Relaxed structures from a DFT study of Be on Hf's site in HfO2 (P21/c)

They can include metastable forms and reference structures, such as a clean host or a free molecule. Learned potentials proposed many of the starting structures, and made any amorphous part.

A periodic cell (BeHf47O96, charge -2), relaxed in HSE06:
144
Lattice="-4.2463 10.3485 -5.2284 4.2463 10.3485 5.2284 11.134 -5.1742 -5.2284" pbc="T T T"
Hf 7.787 7.55 -8.943
O 6.234 6.444 -7.995
O 6.714 9.077 -7.775
O 6.676 3.926 -7.716
O 3.384 6.876 -7.053
O 8.539 6.878 -7.062
O 8.524 1.705 -7.046
Hf -0.013 7.973 -6.758
Hf 5.102 2.816 -6.742
Hf 5.141 7.972 -6.712
Hf 7.342 0.22 -6.309
Hf 2.226 5.387 -6.312
Hf 7.312 5.434 -6.282
Hf 7.305 10.515 -6.3
Hf 2.224 10.559 -6.298
O 9.054 -0.888 -6.025
O 3.889 4.254 -6.016
O 9.046 4.285 -6.011
O 3.841 9.398 -5.997
O -1.211 9.459 -6.026
O 9.074 9.483 -6.042
O 5.656 6.388 -5.475
O 10.903 -3.846 -5.365
O 5.766 1.328 -5.343
O 10.895 1.33 -5.341
O 0.63 6.499 -5.35
O 10.911 6.499 -5.35
O 0.638 11.684 -5.345
O 5.776 11.723 -5.34
O 10.889 11.676 -5.331
O 6.174 9.109 -5.245
O 6.254 3.831 -5.107
O 1.089 9.013 -5.106
O 8.093 0.878 -4.438
O 2.938 6.045 -4.427
O 8.113 6.066 -4.436
O -2.166 11.225 -4.448
O 2.975 11.239 -4.436
O 8.072 11.192 -4.41
Hf 9.805 4.938 -4.151
Hf 9.804 -0.227 -4.142
Hf 4.727 5.044 -4.128
Hf -0.461 10.133 -4.141
Hf 4.72 10.073 -4.139
Hf 9.77 10.097 -4.135
Hf 9.81 15.312 -4.134
Hf 6.897 2.372 -3.702
Hf 12.03 2.359 -3.684
Hf 1.769 7.543 -3.696
Hf 12.026 7.538 -3.701
Hf 1.783 12.713 -3.715
Hf 6.898 12.722 -3.71
Hf 12.01 12.718 -3.692
Be 7.867 7.213 -3.459
O 8.613 -1.694 -3.391
O 8.627 3.449 -3.415
O 3.507 3.484 -3.404
O 8.711 8.509 -3.449
O -1.653 8.645 -3.405
O 3.45 8.636 -3.413
O -1.621 13.804 -3.42
O 8.621 13.818 -3.415
O 3.466 13.856 -3.404
O 5.326 11.667 -2.753
O 10.452 1.236 -2.726
O 5.328 1.255 -2.732
O 0.177 6.429 -2.733
O 10.485 6.407 -2.729
O 0.21 11.606 -2.738
O 10.453 11.588 -2.727
O 5.315 16.789 -2.74
O 5.169 6.329 -2.592
O 5.79 -1.256 -2.494
O 0.684 3.927 -2.509
O 5.856 3.887 -2.5
O 10.937 3.904 -2.493
O 0.659 9.099 -2.495
O 10.946 9.084 -2.469
O 0.68 14.269 -2.496
O 5.802 14.283 -2.508
O 5.68 9.209 -2.441
O 7.728 6.816 -1.941
O 2.528 1.714 -1.819
O 7.66 1.684 -1.826
O 12.761 1.722 -1.802
O 2.473 6.912 -1.801
O 12.788 6.878 -1.822
O 7.651 12.046 -1.832
O 2.525 12.058 -1.827
O 2.524 17.21 -1.831
Hf 4.279 7.962 -1.574
Hf -0.883 2.805 -1.54
Hf 4.247 2.823 -1.541
Hf 9.357 2.803 -1.521
Hf -0.9 7.983 -1.522
Hf 9.381 7.991 -1.493
Hf -0.895 13.145 -1.53
Hf 4.241 13.155 -1.54
Hf 1.336 0.219 -1.1
Hf 1.338 5.402 -1.091
Hf 6.447 5.43 -1.138
Hf 11.594 5.388 -1.087
Hf 1.354 10.556 -1.088
Hf 6.437 10.565 -1.113
Hf 1.323 15.735 -1.078
O 3.047 4.301 -0.793
O 8.17 4.284 -0.798
O 13.307 4.302 -0.794
O 3.041 9.461 -0.779
O 8.17 9.457 -0.804
O 3.036 14.639 -0.79
O 4.895 6.519 -0.061
O 10.034 6.516 -0.116
O 4.889 11.68 -0.129
O 0.239 3.838 0.093
O 5.369 3.853 0.106
O 10.498 3.872 0.117
O 0.244 9.01 0.119
O 5.376 9.021 0.138
O 10.494 9.03 0.135
O 0.24 14.188 0.125
O 5.353 14.187 0.11
O 0.237 19.365 0.122
O 7.241 6.118 0.731
O 2.074 6.04 0.81
O 12.345 6.065 0.793
O 2.088 11.235 0.796
O 7.211 11.234 0.798
O 2.076 16.411 0.796
Hf 3.804 4.961 1.086
Hf 8.911 4.971 1.07
Hf 3.799 10.122 1.076
Hf 8.912 10.139 1.094
Hf 3.792 15.309 1.08
Hf 6.012 7.547 1.529
Hf 11.16 7.55 1.548
Hf 6.051 12.735 1.52
O 2.605 8.639 1.825
O 7.723 8.656 1.827
O 2.604 13.821 1.819
O 4.441 6.428 2.519
O 4.465 11.611 2.484
O 4.917 9.09 2.738
Hf 3.339 7.967 3.71

A periodic cell (BeHf47O96, charge -2), relaxed in DD-r2SCAN (22% exact exchange):
144
Lattice="-4.2408 10.328 -5.2028 4.2408 10.328 5.2028 11.0645 -5.164 -5.2028" pbc="T T T"
Hf 7.723 7.538 -8.9
O 6.175 6.43 -7.95
O 6.628 3.921 -7.682
O 6.664 9.062 -7.739
O 8.448 1.722 -6.993
O 3.335 6.881 -7.001
O 8.466 6.882 -7.012
Hf 5.061 2.806 -6.709
Hf -0.031 7.954 -6.723
Hf 5.099 7.952 -6.677
Hf 7.286 0.216 -6.278
Hf 2.195 5.374 -6.281
Hf 7.256 5.423 -6.25
Hf 2.193 10.535 -6.266
Hf 7.253 10.491 -6.27
O 9.007 -0.866 -6.013
O 3.864 4.261 -6.003
O 8.997 4.297 -5.996
O 3.823 9.402 -5.987
O -1.209 9.459 -6.011
O 9.026 9.483 -6.028
O 5.608 6.377 -5.44
O 10.828 -3.836 -5.332
O 5.717 1.326 -5.31
O 10.821 1.33 -5.309
O 0.606 6.488 -5.317
O 10.835 6.488 -5.317
O 0.612 11.662 -5.312
O 5.726 11.696 -5.309
O 10.814 11.654 -5.298
O 6.139 9.082 -5.216
O 6.214 3.821 -5.087
O 1.077 8.994 -5.085
O 8.028 0.857 -4.399
O 2.897 6.013 -4.388
O 8.043 6.041 -4.395
O -2.181 11.183 -4.408
O 2.935 11.198 -4.397
O 8.008 11.154 -4.373
Hf 9.747 -0.224 -4.121
Hf 9.743 4.935 -4.129
Hf 4.691 5.033 -4.107
Hf -0.468 10.115 -4.119
Hf 4.691 10.055 -4.117
Hf 9.711 10.08 -4.113
Hf 9.752 15.285 -4.113
Hf 6.851 2.37 -3.684
Hf 11.958 2.359 -3.667
Hf 1.749 7.53 -3.677
Hf 11.955 7.526 -3.682
Hf 1.762 12.69 -3.695
Hf 6.853 12.699 -3.692
Hf 11.939 12.696 -3.673
O 8.575 -1.711 -3.393
O 8.587 3.425 -3.414
O 3.491 3.458 -3.402
Be 7.792 7.207 -3.442
O 8.665 8.482 -3.444
O -1.642 8.609 -3.403
O 3.437 8.603 -3.412
O -1.609 13.758 -3.419
O 3.452 13.81 -3.402
O 8.584 13.77 -3.416
O 5.288 1.25 -2.712
O 10.387 1.232 -2.708
O 0.163 6.415 -2.712
O 10.419 6.394 -2.709
O 0.195 11.581 -2.717
O 5.286 11.639 -2.734
O 10.388 11.563 -2.707
O 5.276 16.752 -2.72
O 5.134 6.314 -2.58
O 5.762 -1.252 -2.485
O 0.68 3.921 -2.501
O 5.824 3.881 -2.491
O 10.882 3.899 -2.485
O 0.655 9.082 -2.486
O 10.891 9.068 -2.463
O 0.676 14.242 -2.488
O 5.773 14.255 -2.501
O 5.659 9.187 -2.435
O 7.669 6.822 -1.917
O 2.497 1.728 -1.792
O 7.604 1.699 -1.801
O 12.679 1.737 -1.775
O 2.447 6.915 -1.776
O 12.706 6.884 -1.794
O 7.597 12.039 -1.807
O 2.494 12.052 -1.799
O 2.493 17.194 -1.803
Hf 4.259 7.943 -1.567
Hf -0.881 2.796 -1.531
Hf 4.223 2.813 -1.53
Hf 9.309 2.793 -1.513
Hf -0.899 7.965 -1.512
Hf 9.331 7.971 -1.488
Hf -0.892 13.115 -1.521
Hf 4.218 13.125 -1.531
Hf 1.325 0.214 -1.093
Hf 1.328 5.389 -1.085
Hf 6.411 5.414 -1.131
Hf 11.533 5.374 -1.081
Hf 1.343 10.531 -1.081
Hf 6.403 10.539 -1.107
Hf 1.312 15.701 -1.071
O 3.042 4.31 -0.803
O 8.141 4.293 -0.81
O 13.255 4.314 -0.807
O 3.037 9.458 -0.791
O 8.141 9.455 -0.813
O 3.032 14.628 -0.801
O 4.865 6.507 -0.058
O 9.978 6.504 -0.109
O 4.86 11.657 -0.122
O 0.245 3.829 0.089
O 5.35 3.843 0.103
O 10.454 3.859 0.112
O 0.248 8.991 0.115
O 5.357 9 0.133
O 10.45 9.009 0.13
O 0.246 14.157 0.12
O 5.334 14.156 0.105
O 0.243 19.324 0.117
O 7.195 6.087 0.745
O 2.053 6.01 0.823
O 12.273 6.032 0.807
O 2.067 11.192 0.811
O 7.165 11.193 0.812
O 2.055 16.359 0.811
Hf 3.79 4.954 1.082
Hf 8.874 4.963 1.067
Hf 3.786 10.105 1.072
Hf 8.875 10.12 1.09
Hf 3.779 15.282 1.077
Hf 5.986 7.535 1.523
Hf 11.109 7.538 1.541
Hf 6.023 12.712 1.513
O 2.611 8.602 1.801
O 7.704 8.619 1.803
O 2.61 13.773 1.794
O 4.421 6.413 2.512
O 4.443 11.585 2.478
O 4.907 9.073 2.721
Hf 3.335 7.948 3.693

A periodic cell (BeHf47O96, charge -2), relaxed in r2SCAN:
144
Lattice="-4.2421 10.3633 -5.2226 4.2421 10.3633 5.2226 11.0983 -5.1817 -5.2226" pbc="T T T"
Hf 7.753 7.558 -8.935
O 6.197 6.451 -7.982
O 6.695 9.092 -7.765
O 6.659 3.935 -7.709
O 8.48 1.729 -7.017
O 3.354 6.906 -7.024
O 8.497 6.908 -7.035
Hf 5.084 2.821 -6.733
Hf -0.018 7.986 -6.746
Hf 5.124 7.983 -6.701
Hf 7.311 0.222 -6.303
Hf 2.208 5.397 -6.307
Hf 7.282 5.446 -6.275
Hf 7.276 10.531 -6.295
Hf 2.207 10.576 -6.292
O 9.054 9.515 -6.052
O 9.036 -0.868 -6.038
O 3.882 4.278 -6.03
O 9.026 4.311 -6.022
O 3.841 9.435 -6.012
O -1.203 9.492 -6.038
O 5.627 6.403 -5.459
O 10.858 -3.849 -5.354
O 5.734 1.331 -5.333
O 10.85 1.335 -5.331
O 0.612 6.511 -5.339
O 10.865 6.512 -5.339
O 0.619 11.703 -5.335
O 5.743 11.737 -5.331
O 10.844 11.695 -5.321
O 6.167 9.111 -5.23
O 6.24 3.834 -5.105
O 1.092 9.023 -5.102
O 8.054 0.859 -4.413
O 2.913 6.033 -4.403
O 8.069 6.059 -4.411
O -2.178 11.221 -4.422
O 2.95 11.235 -4.411
O 8.035 11.192 -4.387
Hf 9.777 -0.229 -4.135
Hf 9.773 4.946 -4.144
Hf 4.712 5.047 -4.12
Hf -0.46 10.145 -4.133
Hf 4.71 10.085 -4.132
Hf 9.741 10.109 -4.127
Hf 9.783 15.332 -4.127
Hf 6.87 2.374 -3.7
Hf 11.99 2.361 -3.682
Hf 11.986 7.547 -3.698
Hf 1.758 7.551 -3.692
Hf 1.771 12.728 -3.711
Hf 6.872 12.738 -3.707
Hf 11.971 12.735 -3.689
Be 7.816 7.229 -3.453
O 8.685 8.514 -3.458
O 8.599 -1.718 -3.408
O 8.611 3.435 -3.43
O 3.504 3.47 -3.419
O -1.641 8.638 -3.419
O 3.451 8.631 -3.428
O -1.61 13.805 -3.435
O 8.608 13.816 -3.432
O 3.465 13.855 -3.418
O 10.412 1.234 -2.719
O 5.301 1.254 -2.725
O 0.165 6.436 -2.725
O 10.443 6.415 -2.722
O 0.196 11.62 -2.73
O 10.413 11.602 -2.72
O 5.299 11.677 -2.746
O 5.289 16.808 -2.732
O 5.148 6.339 -2.594
O 5.782 -1.255 -2.493
O 0.689 3.935 -2.508
O 5.845 3.897 -2.499
O 10.914 3.913 -2.492
O 0.664 9.113 -2.493
O 10.922 9.099 -2.47
O 0.685 14.292 -2.495
O 5.794 14.303 -2.508
O 5.683 9.215 -2.444
O 7.688 6.848 -1.92
O 2.507 1.735 -1.796
O 7.626 1.707 -1.805
O 12.713 1.743 -1.779
O 2.458 6.939 -1.781
O 12.739 6.909 -1.798
O 2.504 12.093 -1.803
O 7.619 12.08 -1.811
O 2.503 17.255 -1.806
Hf 4.274 7.975 -1.57
Hf -0.879 2.81 -1.535
Hf 4.236 2.828 -1.535
Hf 9.334 2.808 -1.517
Hf -0.896 7.997 -1.516
Hf 9.358 8.005 -1.491
Hf -0.89 13.165 -1.525
Hf 4.231 13.174 -1.535
Hf 1.328 0.22 -1.099
Hf 1.331 5.413 -1.091
Hf 6.426 5.438 -1.137
Hf 11.559 5.397 -1.087
Hf 1.346 10.571 -1.087
Hf 6.418 10.581 -1.112
Hf 1.315 15.759 -1.077
O 3.049 4.326 -0.81
O 8.161 4.309 -0.816
O 13.285 4.329 -0.813
O 3.044 9.491 -0.797
O 8.159 9.488 -0.818
O 3.039 14.679 -0.807
O 4.873 6.529 -0.061
O 9.997 6.527 -0.112
O 4.868 11.698 -0.125
O 0.249 3.841 0.093
O 5.365 3.855 0.105
O 10.481 3.872 0.115
O 0.252 9.021 0.117
O 5.372 9.029 0.134
O 10.478 9.04 0.133
O 0.249 14.206 0.123
O 5.349 14.204 0.108
O 0.246 19.39 0.119
O 2.059 6.03 0.828
O 7.21 6.105 0.752
O 12.301 6.051 0.814
O 2.072 11.23 0.817
O 7.182 11.23 0.818
O 2.06 16.414 0.817
Hf 3.799 4.966 1.088
Hf 8.894 4.974 1.073
Hf 3.794 10.134 1.077
Hf 8.895 10.15 1.097
Hf 3.787 15.329 1.083
Hf 5.995 7.556 1.527
Hf 11.131 7.558 1.545
Hf 6.034 12.751 1.518
O 2.613 8.631 1.805
O 7.717 8.647 1.807
O 2.612 13.82 1.798
O 4.424 6.434 2.519
O 4.446 11.624 2.485
O 4.917 9.105 2.732
Hf 3.337 7.98 3.709
